Relaxed structures from a DFT study of interstitial C at the C core of the basal 30° Shockley partial in SiC (P63mc)

They can include metastable forms and reference structures, such as a clean host or a free molecule. Learned potentials proposed many of the starting structures, and made any amorphous part.

The defect in the dipole's cell (C449Si448, charge +1, net moment 1 μB), relaxed in r2SCAN:
897
Lattice="19.1785 -20.1684 -0.681 18.2296 20.1684 0.7312 0 0 12.3107" pbc="T T T"
C 15.375 -0.329 0.023
C 19.05 -2.834 0.135
Si 15.481 -2.219 0.147
Si 20.818 -2.2 0.119
C 17.273 -17.956 0.208
Si 20.835 -17.331 0.219
C 15.557 -5.372 0.246
C 20.896 -5.353 0.234
Si 19.105 -4.729 0.214
C 13.724 -2.856 0.21
C 24.432 -2.8 0.18
Si 26.209 -2.137 0.196
C 15.555 -15.434 0.291
C 20.89 -15.442 0.267
Si 19.115 -14.808 0.271
C 19.143 -12.913 0.296
C 24.502 -12.924 0.332
Si 15.586 -12.288 0.324
Si 20.927 -12.289 0.301
C 15.593 -10.402 0.318
C 20.933 -10.398 0.307
Si 17.37 -9.772 0.3
Si 22.715 -9.762 0.332
C 12.033 -7.889 0.339
C 17.36 -7.878 0.276
C 22.706 -7.861 0.321
Si 15.581 -7.26 0.285
Si 20.919 -7.244 0.282
Si 13.778 -4.751 0.275
Si 24.474 -4.696 0.277
C 13.807 -12.903 0.362
C 10.259 -10.39 0.419
C 26.289 -10.401 0.399
Si 12.038 -9.774 0.365
Si 10.257 -7.28 0.393
Si 26.285 -7.21 0.4
C 10.252 -5.399 0.387
C 26.28 -5.299 0.362
Si 10.227 -2.323 0.387
C 10.23 -0.494 0.402
Si 28.071 -9.764 0.466
C 28.067 -7.853 0.487
Si 8.474 -4.799 0.494
C 31.673 -5.349 0.606
Si 29.895 -4.697 0.551
C 8.478 -2.927 0.556
C 29.941 -2.8 0.609
C 3.218 -2.847 0.682
Si 4.992 -2.225 0.67
Si 31.754 -2.191 0.699
C 5.072 -0.33 0.788
C 31.882 -0.296 0.846
Si 3.321 0.313 0.806
Si 8.634 0.279 0.789
Si 30.143 0.344 0.915
Si 35.421 0.322 0.858
C 3.427 2.202 0.908
C 30.204 2.243 1.029
Si 7.042 2.806 0.992
Si 33.741 2.846 0.971
C 7.088 4.695 1.032
Si 5.301 5.345 0.991
C 8.834 2.143 1.065
Si 28.482 2.971 1.143
Si 32.019 5.374 1.071
C 10.693 7.218 1.149
Si 7.112 7.865 1.062
C 28.493 4.827 1.163
Si 10.703 5.308 1.157
Si 26.712 5.419 1.239
C 26.71 7.297 1.229
Si 12.476 7.86 1.221
Si 28.49 7.903 1.168
C 12.466 9.758 1.227
Si 24.926 10.394 1.222
C 24.927 12.276 1.215
C 25 2.252 1.313
Si 12.537 2.799 1.344
C 12.503 4.691 1.267
C 23.184 4.752 1.319
Si 16.082 5.353 1.327
Si 21.406 5.371 1.339
C 16.054 7.248 1.289
C 21.385 7.263 1.309
Si 17.83 7.877 1.307
Si 23.155 7.893 1.283
C 17.818 9.765 1.297
C 23.15 9.773 1.265
Si 14.25 10.393 1.27
Si 19.596 10.397 1.296
C 14.254 12.293 1.29
C 19.602 12.291 1.305
Si 12.473 12.926 1.258
Si 17.826 12.915 1.316
Si 23.156 12.903 1.269
C 23.172 14.788 1.303
Si 16.079 15.439 1.35
Si 21.406 15.428 1.346
Si 25.074 0.352 1.434
C 14.35 2.193 1.408
C 19.708 2.215 1.419
Si 17.923 2.838 1.415
Si 23.225 2.864 1.367
C 17.868 4.726 1.354
C 17.851 14.804 1.351
C 16.132 17.334 1.414
Si 17.919 17.964 1.436
C 18.055 -0.322 1.541
C 23.343 -0.298 1.518
Si 19.807 0.32 1.516
C 18.003 19.859 1.525
C 12.726 -0.362 1.611
Si 14.485 0.301 1.551
C 19.94 -17.961 1.746
C 16.387 -2.846 1.691
C 21.729 -2.823 1.682
Si 18.149 -2.21 1.658
Si 23.501 -2.182 1.682
Si 18.172 -17.33 1.756
C 18.22 -15.44 1.805
Si 16.449 -14.806 1.83
Si 21.794 -14.814 1.816
C 21.821 -12.917 1.84
Si 18.254 -12.291 1.839
C 18.261 -10.402 1.839
Si 20.04 -9.769 1.842
C 14.7 -7.886 1.834
C 20.03 -7.872 1.822
Si 18.248 -7.254 1.808
C 12.909 -5.397 1.837
C 18.223 -5.365 1.764
C 23.581 -5.335 1.818
Si 16.441 -4.74 1.767
Si 21.783 -4.718 1.767
C 27.207 -2.721 1.817
Si 12.848 -2.247 1.754
C 16.473 -12.912 1.855
Si 12.926 -12.277 1.91
Si 23.608 -12.294 1.867
C 12.929 -10.397 1.897
C 23.611 -10.397 1.88
Si 14.706 -9.775 1.86
Si 25.394 -9.759 1.927
C 9.365 -7.896 1.943
C 25.388 -7.848 1.928
Si 12.923 -7.278 1.865
Si 23.598 -7.23 1.865
Si 11.134 -4.799 1.916
Si 27.191 -4.653 1.907
C 11.111 -2.912 1.916
Si 9.366 -9.777 1.964
Si 7.586 -7.292 2.013
Si 28.966 -7.221 2.044
C 7.59 -5.42 2.037
C 28.976 -5.317 2.058
Si 5.83 -4.765 2.11
Si 7.633 -2.275 2.121
Si 29.052 -2.159 2.149
Si 32.581 -4.721 2.169
C 5.862 -2.872 2.182
C 32.632 -2.824 2.237
Si 2.35 -2.21 2.237
C 7.714 -0.379 2.241
Si 34.43 -2.2 2.279
C 2.444 -0.316 2.337
Si 0.679 0.317 2.346
Si 5.979 0.292 2.337
Si 27.636 0.55 2.349
C 34.521 -0.306 2.382
Si 32.762 0.33 2.413
C 29.275 -0.292 2.459
C 6.12 2.177 2.495
C 32.847 2.22 2.504
Si 4.343 2.825 2.467
C 4.396 4.714 2.514
Si 31.094 2.861 2.571
C 31.127 4.751 2.616
Si 8.004 5.312 2.594
C 8.01 7.221 2.608
C 27.621 2.369 2.706
Si 9.793 2.741 2.666
C 9.798 4.649 2.665
Si 29.372 5.417 2.694
C 29.378 7.296 2.7
Si 9.794 7.851 2.678
C 9.788 9.755 2.696
Si 25.853 2.917 2.823
C 25.829 4.791 2.796
Si 13.399 5.333 2.808
Si 24.056 5.395 2.842
C 13.376 7.233 2.773
C 24.045 7.281 2.819
Si 15.156 7.868 2.817
Si 20.495 7.883 2.846
Si 25.819 7.901 2.774
C 15.144 9.76 2.814
C 20.486 9.769 2.832
C 25.817 9.777 2.754
Si 11.57 10.395 2.757
Si 16.926 10.395 2.834
Si 22.261 10.398 2.809
C 11.57 12.302 2.782
C 16.931 12.291 2.85
C 22.266 12.287 2.811
Si 15.152 12.916 2.839
Si 20.493 12.912 2.844
C 11.626 2.138 2.877
C 22.358 2.229 2.925
Si 15.249 2.829 2.936
Si 20.581 2.847 2.945
C 15.194 4.716 2.867
C 20.529 4.735 2.889
Si 18.749 5.361 2.886
C 18.722 7.255 2.851
C 15.178 14.808 2.873
C 20.516 14.8 2.88
Si 18.747 15.435 2.899
C 26.054 -0.247 2.988
Si 22.448 0.335 3.037
C 17.045 2.207 2.964
C 18.797 17.33 2.962
C 15.426 -0.335 3.086
C 20.7 -0.312 3.076
Si 17.167 0.312 3.062
C 19.049 -2.834 3.214
Si 15.504 -2.224 3.222
Si 20.816 -2.199 3.198
Si 11.852 0.255 3.151
C 17.274 -17.957 3.283
Si 20.847 -17.337 3.299
C 20.896 -15.447 3.346
Si 19.118 -14.812 3.349
C 15.567 -5.379 3.324
C 20.896 -5.354 3.313
Si 19.106 -4.73 3.292
C 13.753 -2.876 3.285
C 24.448 -2.787 3.256
Si 26.236 -2.117 3.28
C 15.556 -15.434 3.368
C 13.808 -12.903 3.439
C 19.145 -12.916 3.374
C 24.504 -12.93 3.409
Si 15.588 -12.29 3.401
Si 20.929 -12.292 3.379
C 15.594 -10.405 3.395
C 20.934 -10.401 3.386
Si 12.039 -9.781 3.443
Si 17.372 -9.774 3.377
Si 22.715 -9.764 3.41
C 12.037 -7.898 3.417
C 17.364 -7.881 3.353
C 22.706 -7.864 3.399
Si 15.587 -7.266 3.362
Si 20.919 -7.245 3.36
C 26.282 -5.299 3.438
Si 13.792 -4.767 3.352
Si 24.479 -4.689 3.354
C 10.258 -10.39 3.497
C 26.29 -10.406 3.477
Si 28.071 -9.767 3.542
Si 10.256 -7.304 3.472
Si 26.285 -7.21 3.476
C 10.253 -5.432 3.47
Si 10.247 -2.363 3.49
C 28.067 -7.855 3.564
Si 8.48 -4.826 3.563
Si 29.894 -4.699 3.633
C 8.49 -2.956 3.615
C 31.672 -5.35 3.684
C 29.936 -2.802 3.699
Si 4.996 -2.23 3.743
Si 8.607 0.25 3.736
C 3.22 -2.847 3.758
Si 31.748 -2.186 3.783
C 10.278 -0.523 3.867
C 5.131 -0.337 3.885
C 31.861 -0.293 3.942
Si 3.355 0.306 3.893
Si 35.424 0.321 3.931
Si 30.103 0.352 4.011
C 3.447 2.195 3.99
Si 33.742 2.846 4.047
C 8.83 2.106 4.133
C 30.207 2.241 4.113
Si 7.054 2.791 4.07
C 7.092 4.683 4.111
Si 5.307 5.337 4.07
Si 32.021 5.374 4.148
Si 7.114 7.858 4.141
Si 28.476 2.927 4.23
C 28.488 4.803 4.244
Si 10.7 5.288 4.235
C 10.691 7.205 4.227
Si 28.488 7.904 4.246
C 12.505 4.684 4.34
Si 26.714 5.413 4.317
C 26.711 7.294 4.307
Si 12.474 7.854 4.297
C 12.465 9.754 4.304
C 23.149 9.773 4.342
Si 14.249 10.391 4.347
Si 24.926 10.392 4.301
C 24.927 12.274 4.294
Si 12.472 12.925 4.335
Si 23.155 12.898 4.346
C 24.999 2.261 4.388
Si 12.548 2.795 4.41
Si 23.226 2.865 4.443
C 17.867 4.726 4.433
C 23.183 4.753 4.396
Si 16.081 5.352 4.405
Si 21.406 5.372 4.417
C 16.054 7.247 4.366
C 21.384 7.263 4.387
Si 17.83 7.876 4.384
Si 23.154 7.893 4.36
C 17.818 9.765 4.375
Si 19.597 10.397 4.373
C 14.253 12.291 4.368
C 19.603 12.291 4.382
Si 17.826 12.914 4.393
C 17.852 14.804 4.428
C 23.17 14.781 4.378
Si 16.08 15.438 4.427
Si 21.406 15.426 4.423
Si 25.113 0.369 4.495
C 14.366 2.191 4.479
C 19.709 2.216 4.498
Si 17.923 2.838 4.494
C 16.133 17.334 4.49
Si 17.921 17.963 4.511
C 12.875 -0.371 4.641
C 18.053 -0.32 4.629
C 23.362 -0.289 4.58
Si 14.566 0.3 4.609
Si 19.806 0.32 4.599
C 18.006 19.858 4.596
Si 18.152 -2.209 4.74
C 19.939 -17.962 4.821
Si 18.17 -17.33 4.832
C 18.225 -5.365 4.843
Si 16.444 -4.741 4.847
Si 21.784 -4.716 4.844
C 16.392 -2.845 4.776
C 21.732 -2.82 4.758
Si 12.893 -2.263 4.824
Si 23.506 -2.174 4.755
C 18.22 -15.441 4.882
Si 16.449 -14.806 4.908
Si 21.8 -14.82 4.895
C 16.473 -12.913 4.934
C 21.824 -12.921 4.918
Si 18.254 -12.292 4.916
Si 23.611 -12.297 4.945
C 18.261 -10.403 4.917
Si 14.709 -9.78 4.938
Si 20.04 -9.769 4.919
C 14.706 -7.893 4.912
C 20.031 -7.873 4.9
Si 12.931 -7.292 4.943
Si 18.249 -7.254 4.886
Si 23.598 -7.23 4.94
C 12.926 -5.416 4.916
C 23.582 -5.335 4.892
C 27.198 -2.731 4.898
Si 12.926 -12.277 4.988
C 12.93 -10.398 4.977
C 23.612 -10.399 4.957
Si 9.365 -9.78 5.045
Si 25.395 -9.759 5.003
C 9.363 -7.9 5.026
C 25.388 -7.848 5.005
Si 11.153 -4.848 4.989
Si 27.189 -4.657 4.985
C 11.156 -2.986 4.971
Si 7.586 -7.292 5.095
Si 28.965 -7.224 5.121
C 7.589 -5.413 5.118
C 28.973 -5.321 5.136
Si 5.818 -4.778 5.188
Si 32.583 -4.722 5.245
Si 7.604 -2.353 5.161
Si 29.023 -2.147 5.228
C 5.839 -2.89 5.257
C 32.638 -2.827 5.312
Si 2.348 -2.212 5.313
C 7.804 -0.477 5.263
Si 34.434 -2.201 5.355
C 10.296 -0.437 5.405
C 2.434 -0.317 5.402
Si 0.673 0.317 5.416
C 29.163 -0.262 5.52
C 34.53 -0.306 5.455
Si 6.052 0.267 5.47
Si 32.775 0.331 5.481
C 6.165 2.154 5.593
C 32.851 2.221 5.581
Si 4.364 2.809 5.553
Si 31.098 2.863 5.644
C 4.408 4.702 5.595
C 9.797 4.619 5.749
C 31.129 4.752 5.693
Si 8.009 5.299 5.674
C 8.012 7.213 5.687
C 27.593 2.372 5.779
Si 9.803 2.691 5.766
Si 29.373 5.42 5.763
C 13.377 7.232 5.849
C 29.379 7.297 5.775
Si 9.794 7.851 5.752
C 9.788 9.755 5.772
C 25.816 9.775 5.832
Si 11.57 10.395 5.834
C 11.649 2.136 5.949
Si 25.839 2.928 5.898
C 15.193 4.715 5.946
C 25.823 4.797 5.876
Si 13.399 5.333 5.885
Si 24.053 5.398 5.92
C 18.722 7.255 5.929
C 24.043 7.282 5.897
Si 15.156 7.868 5.894
Si 20.495 7.882 5.924
Si 25.818 7.9 5.851
C 15.144 9.76 5.891
C 20.486 9.768 5.91
Si 16.926 10.394 5.912
Si 22.261 10.397 5.888
C 11.569 12.301 5.859
C 16.932 12.291 5.927
C 22.267 12.287 5.89
Si 15.153 12.916 5.916
Si 20.493 12.911 5.922
C 15.179 14.807 5.949
C 9.075 -0.358 6.04
C 25.948 -0.284 6.044
C 17.043 2.208 6.044
C 22.362 2.23 6.003
Si 15.248 2.829 6.015
Si 20.582 2.847 6.023
C 20.53 4.735 5.967
Si 18.749 5.361 5.965
C 20.516 14.799 5.957
Si 18.747 15.435 5.976
C 18.796 17.329 6.039
Si 11.932 0.262 6.078
Si 22.459 0.335 6.108
Si 27.591 0.553 6.143
C 15.418 -0.331 6.187
C 20.707 -0.311 6.155
Si 17.163 0.313 6.156
C 19.051 -2.833 6.295
C 24.431 -2.8 6.335
Si 15.506 -2.22 6.307
Si 20.819 -2.199 6.276
C 17.273 -17.957 6.361
Si 20.84 -17.334 6.373
C 15.555 -15.434 6.446
C 20.893 -15.444 6.422
Si 19.117 -14.81 6.426
C 17.364 -7.88 6.432
Si 15.586 -7.264 6.441
Si 20.919 -7.245 6.437
C 15.567 -5.377 6.404
C 20.897 -5.354 6.39
Si 13.792 -4.762 6.434
Si 19.107 -4.729 6.371
Si 24.473 -4.696 6.432
C 13.754 -2.867 6.374
Si 26.209 -2.137 6.351
C 13.807 -12.903 6.518
C 19.144 -12.914 6.452
C 24.508 -12.933 6.488
Si 15.587 -12.29 6.48
Si 20.928 -12.291 6.455
C 15.594 -10.404 6.475
C 20.934 -10.399 6.462
Si 12.038 -9.779 6.522
Si 17.371 -9.774 6.455
Si 22.715 -9.763 6.487
C 12.033 -7.894 6.496
C 22.706 -7.862 6.476
C 10.243 -5.421 6.549
C 26.28 -5.299 6.517
Si 10.217 -2.46 6.474
C 10.258 -10.391 6.577
C 26.29 -10.404 6.553
Si 28.072 -9.765 6.619
C 28.067 -7.854 6.642
Si 10.251 -7.3 6.554
Si 26.285 -7.21 6.554
Si 8.462 -4.816 6.657
Si 29.895 -4.697 6.705
C 8.45 -2.921 6.709
C 31.673 -5.349 6.76
C 3.214 -2.849 6.837
C 29.941 -2.8 6.764
Si 4.986 -2.229 6.827
Si 31.754 -2.191 6.853
C 5.077 -0.336 6.941
C 31.882 -0.296 7.001
Si 3.325 0.31 6.954
Si 35.422 0.321 7.009
Si 30.143 0.344 7.071
C 3.435 2.198 7.063
Si 33.741 2.845 7.125
Si 5.313 5.331 7.149
C 30.204 2.243 7.184
Si 7.08 2.767 7.182
C 7.107 4.671 7.196
Si 32.019 5.374 7.227
Si 7.114 7.862 7.216
C 8.92 2.144 7.342
Si 28.482 2.971 7.299
C 28.492 4.827 7.318
Si 10.703 5.304 7.31
C 10.692 7.215 7.3
Si 28.489 7.902 7.325
C 12.503 4.693 7.416
Si 26.712 5.419 7.394
C 16.053 7.247 7.444
C 26.71 7.297 7.385
Si 12.475 7.858 7.373
Si 23.155 7.893 7.439
C 12.466 9.756 7.382
C 23.149 9.774 7.421
Si 14.25 10.392 7.425
Si 24.926 10.393 7.38
C 14.254 12.292 7.446
C 24.927 12.276 7.375
Si 12.473 12.925 7.412
Si 23.154 12.899 7.427
C 25 2.252 7.469
Si 12.545 2.806 7.5
Si 23.225 2.864 7.523
C 17.866 4.726 7.511
C 23.184 4.752 7.475
Si 16.08 5.352 7.483
Si 21.406 5.371 7.495
C 21.385 7.263 7.465
Si 17.83 7.876 7.462
C 17.818 9.765 7.452
Si 19.596 10.397 7.451
C 19.603 12.291 7.46
Si 17.826 12.914 7.471
C 17.852 14.804 7.505
C 23.168 14.782 7.462
Si 16.08 15.439 7.504
Si 21.403 15.426 7.502
Si 25.075 0.352 7.59
C 14.352 2.193 7.558
C 19.707 2.216 7.576
Si 17.921 2.838 7.573
C 16.132 17.334 7.568
Si 17.92 17.963 7.589
C 12.706 -0.354 7.712
C 18.053 -0.32 7.712
C 23.343 -0.297 7.675
Si 8.996 0.292 7.733
Si 14.482 0.301 7.682
Si 19.807 0.321 7.679
C 18.005 19.858 7.672
C 21.73 -2.823 7.839
Si 18.15 -2.209 7.821
Si 23.502 -2.182 7.839
C 19.935 -17.96 7.897
Si 18.168 -17.329 7.909
C 18.224 -5.364 7.922
Si 16.442 -4.738 7.927
Si 21.783 -4.718 7.924
C 16.389 -2.843 7.858
Si 12.847 -2.239 7.892
C 18.218 -15.439 7.959
Si 16.448 -14.805 7.985
Si 21.791 -14.81 7.971
C 16.473 -12.912 8.011
C 21.82 -12.914 7.995
Si 18.254 -12.29 7.994
Si 23.608 -12.294 8.021
C 18.261 -10.401 7.995
C 23.612 -10.397 8.033
Si 14.705 -9.774 8.016
Si 20.04 -9.768 7.996
C 14.698 -7.884 7.989
C 20.03 -7.872 7.978
Si 12.921 -7.275 8.021
Si 18.248 -7.253 7.964
Si 23.598 -7.23 8.019
C 12.906 -5.39 7.992
C 23.581 -5.334 7.973
C 11.102 -2.892 8.022
C 27.207 -2.721 7.972
Si 12.926 -12.276 8.067
C 12.929 -10.396 8.055
Si 9.365 -9.776 8.124
Si 25.395 -9.758 8.081
C 9.361 -7.895 8.106
C 25.388 -7.847 8.082
Si 11.132 -4.796 8.062
Si 27.191 -4.653 8.062
Si 7.584 -7.286 8.175
Si 28.966 -7.221 8.198
C 7.586 -5.407 8.203
C 28.976 -5.316 8.213
Si 5.822 -4.762 8.27
Si 32.581 -4.721 8.324
C 5.838 -2.871 8.342
Si 7.585 -2.24 8.319
Si 29.052 -2.159 8.304
C 32.633 -2.824 8.392
Si 2.344 -2.21 8.393
Si 34.431 -2.2 8.434
C 2.429 -0.315 8.48
C 34.522 -0.305 8.535
Si 0.669 0.318 8.494
Si 5.909 0.311 8.521
Si 27.636 0.55 8.504
C 7.572 -0.364 8.598
C 29.275 -0.292 8.615
Si 32.763 0.33 8.567
Si 4.334 2.835 8.626
C 6.106 2.189 8.664
C 32.847 2.22 8.659
Si 31.094 2.861 8.726
C 4.393 4.721 8.671
C 9.809 4.697 8.845
C 31.127 4.751 8.772
Si 8.007 5.324 8.756
Si 29.372 5.418 8.849
C 8.01 7.229 8.764
Si 9.796 7.857 8.831
C 9.789 9.759 8.849
C 27.622 2.369 8.861
Si 9.829 2.816 8.884
C 13.376 7.236 8.927
C 29.378 7.296 8.856
Si 25.819 7.901 8.93
C 25.816 9.777 8.911
Si 11.571 10.397 8.912
C 11.57 12.303 8.937
C 11.648 2.191 9.043
Si 25.854 2.917 8.979
C 15.191 4.715 9.022
C 20.528 4.735 9.045
C 25.829 4.791 8.952
Si 13.398 5.338 8.965
Si 18.748 5.361 9.043
Si 24.056 5.395 8.998
C 18.722 7.255 9.007
C 24.045 7.281 8.975
Si 15.156 7.87 8.972
Si 20.495 7.883 9.002
C 15.145 9.761 8.969
C 20.486 9.769 8.987
Si 16.926 10.395 8.989
Si 22.261 10.398 8.966
C 16.932 12.291 9.005
C 22.266 12.287 8.97
Si 15.153 12.917 8.994
Si 20.492 12.912 9
C 15.178 14.809 9.027
C 20.514 14.799 9.036
C 26.054 -0.247 9.144
C 17.036 2.207 9.12
C 22.357 2.229 9.081
Si 15.242 2.827 9.095
Si 20.579 2.847 9.101
Si 18.746 15.435 9.055
C 18.794 17.329 9.117
C 10.106 -0.375 9.22
C 20.699 -0.312 9.235
Si 11.807 0.305 9.235
Si 17.137 0.313 9.224
Si 22.447 0.335 9.194
C 15.373 -0.329 9.252
C 17.272 -17.956 9.438
Si 19.105 -4.729 9.449
C 13.724 -2.852 9.443
C 19.049 -2.834 9.374
C 24.448 -2.787 9.412
Si 15.482 -2.218 9.38
Si 20.815 -2.199 9.356
Si 26.237 -2.117 9.435
Si 20.831 -17.329 9.452
C 15.555 -15.433 9.523
C 20.888 -15.439 9.5
Si 19.113 -14.807 9.504
C 19.142 -12.912 9.529
Si 20.926 -12.288 9.534
C 20.933 -10.398 9.54
Si 17.37 -9.771 9.533
C 17.36 -7.877 9.509
Si 15.581 -7.258 9.518
Si 20.918 -7.244 9.515
C 15.557 -5.37 9.48
C 20.895 -5.354 9.469
Si 13.779 -4.748 9.51
Si 24.48 -4.689 9.509
Si 10.193 -2.245 9.55
C 13.808 -12.902 9.595
C 24.502 -12.921 9.566
Si 15.587 -12.287 9.557
C 15.593 -10.401 9.552
C 26.289 -10.399 9.631
Si 12.037 -9.773 9.599
Si 22.715 -9.763 9.564
C 12.032 -7.887 9.573
C 22.706 -7.862 9.554
Si 10.253 -7.282 9.628
Si 26.285 -7.209 9.631
C 10.246 -5.4 9.618
C 26.283 -5.298 9.593
C 10.258 -10.388 9.654
Si 28.072 -9.763 9.697
C 28.068 -7.853 9.719
Si 8.475 -4.783 9.729
C 31.673 -5.349 9.839
Si 29.894 -4.698 9.788
C 8.47 -2.905 9.788
C 3.21 -2.848 9.918
C 29.937 -2.802 9.854
Si 4.979 -2.219 9.909
Si 31.749 -2.186 9.938
C 5.04 -0.325 10.039
Si 3.302 0.316 10.049
C 31.862 -0.292 10.098
Si 8.593 0.279 10.126
Si 35.422 0.322 10.085
C 3.421 2.206 10.141
Si 30.104 0.353 10.166
Si 7.037 2.813 10.235
Si 33.741 2.847 10.202
Si 5.3 5.348 10.226
C 8.833 2.156 10.326
C 30.207 2.241 10.269
C 7.086 4.701 10.268
Si 32.02 5.375 10.304
Si 7.112 7.868 10.295
Si 28.476 2.927 10.385
C 28.488 4.803 10.4
Si 10.711 5.331 10.401
C 10.696 7.233 10.386
Si 28.489 7.906 10.402
C 25 2.261 10.543
C 12.507 4.706 10.503
Si 26.714 5.414 10.472
C 16.053 7.247 10.521
C 21.385 7.264 10.542
C 26.712 7.295 10.462
Si 12.478 7.865 10.454
Si 17.829 7.877 10.54
Si 23.155 7.894 10.516
C 12.468 9.761 10.46
C 17.818 9.765 10.53
C 23.15 9.774 10.498
Si 14.251 10.395 10.503
Si 19.596 10.397 10.529
Si 24.925 10.395 10.458
C 14.254 12.294 10.523
C 19.602 12.291 10.538
C 24.926 12.278 10.452
Si 12.473 12.926 10.49
Si 17.826 12.915 10.549
Si 23.154 12.903 10.505
C 23.168 14.788 10.54
C 14.354 2.199 10.641
Si 12.549 2.818 10.583
Si 23.226 2.865 10.598
C 17.865 4.725 10.588
C 23.183 4.753 10.552
Si 16.079 5.352 10.561
Si 21.406 5.372 10.572
C 17.851 14.804 10.583
Si 16.08 15.439 10.582
Si 21.403 15.428 10.581
C 16.132 17.334 10.645
C 23.363 -0.289 10.735
Si 25.114 0.369 10.65
C 19.704 2.215 10.654
Si 17.918 2.837 10.65
Si 17.919 17.964 10.667
C 12.716 -0.34 10.808
C 18.037 -0.321 10.783
Si 14.471 0.306 10.773
Si 19.796 0.32 10.753
C 18.003 19.859 10.751
C 16.377 -2.841 10.93
C 21.734 -2.82 10.913
Si 18.141 -2.209 10.895
Si 23.507 -2.174 10.91
C 19.931 -17.958 10.977
Si 18.166 -17.328 10.988
C 18.217 -15.438 11.038
Si 21.79 -14.81 11.049
Si 18.246 -7.252 11.042
C 18.22 -5.363 10.998
C 23.582 -5.335 11.047
Si 16.436 -4.736 11.002
Si 21.785 -4.716 11
Si 12.83 -2.227 10.976
Si 16.447 -14.805 11.063
C 16.472 -12.911 11.089
C 21.819 -12.914 11.073
Si 12.926 -12.274 11.143
Si 18.253 -12.289 11.072
Si 23.606 -12.29 11.1
C 12.929 -10.394 11.131
C 18.26 -10.4 11.072
C 23.611 -10.395 11.112
Si 14.704 -9.771 11.093
Si 20.039 -9.767 11.074
C 14.695 -7.88 11.066
C 20.029 -7.871 11.056
Si 12.917 -7.267 11.098
Si 23.598 -7.23 11.096
C 12.899 -5.381 11.069
Si 11.124 -4.763 11.13
Si 27.189 -4.657 11.141
C 11.084 -2.864 11.095
C 27.199 -2.731 11.053
Si 9.366 -9.772 11.2
Si 25.395 -9.757 11.16
C 9.364 -7.888 11.18
C 25.389 -7.846 11.161
Si 7.586 -7.281 11.248
Si 28.965 -7.223 11.277
C 7.591 -5.403 11.272
C 28.973 -5.32 11.292
Si 5.828 -4.757 11.344
Si 32.583 -4.722 11.401
C 5.854 -2.863 11.416
Si 7.625 -2.263 11.376
Si 29.023 -2.147 11.383
C 32.638 -2.827 11.468
Si 2.342 -2.209 11.473
Si 34.434 -2.2 11.511
C 7.708 -0.372 11.576
C 2.414 -0.314 11.569
C 34.531 -0.305 11.612
Si 0.661 0.32 11.578
Si 5.959 0.3 11.583
Si 32.776 0.331 11.637
C 29.164 -0.262 11.676
C 6.111 2.184 11.732
C 32.851 2.221 11.737
Si 4.333 2.83 11.7
C 4.392 4.719 11.747
Si 31.098 2.863 11.8
C 31.129 4.752 11.848
Si 8.004 5.323 11.828
C 8.01 7.23 11.841
C 27.593 2.372 11.934
Si 9.794 2.76 11.91
C 9.799 4.667 11.901
Si 29.374 5.42 11.918
C 29.379 7.298 11.93
Si 9.795 7.862 11.912
C 9.788 9.763 11.929
C 25.824 4.798 12.031
Si 13.401 5.339 12.046
C 13.378 7.238 12.008
Si 25.82 7.902 12.006
C 15.145 9.762 12.047
C 25.818 9.778 11.987
Si 11.571 10.398 11.99
Si 22.261 10.398 12.043
C 11.57 12.304 12.015
C 22.266 12.288 12.046
C 11.63 2.171 12.108
Si 25.839 2.928 12.053
C 15.193 4.716 12.103
C 20.53 4.735 12.122
Si 18.749 5.361 12.119
Si 24.053 5.399 12.075
C 18.722 7.255 12.084
C 24.044 7.283 12.052
Si 15.157 7.871 12.051
Si 20.495 7.883 12.079
C 20.486 9.769 12.065
Si 16.927 10.395 12.068
C 16.932 12.291 12.083
Si 15.153 12.917 12.072
Si 20.492 12.912 12.078
C 15.179 14.808 12.105
C 20.514 14.799 12.114
Si 18.746 15.435 12.133
C 25.949 -0.285 12.199
C 17.037 2.207 12.2
C 22.361 2.229 12.157
Si 15.243 2.828 12.174
Si 20.581 2.847 12.177
C 18.792 17.329 12.197
C 20.706 -0.312 12.305
Si 11.821 0.292 12.329
Si 17.137 0.312 12.304
Si 22.458 0.335 12.26
Si 27.591 0.553 12.298
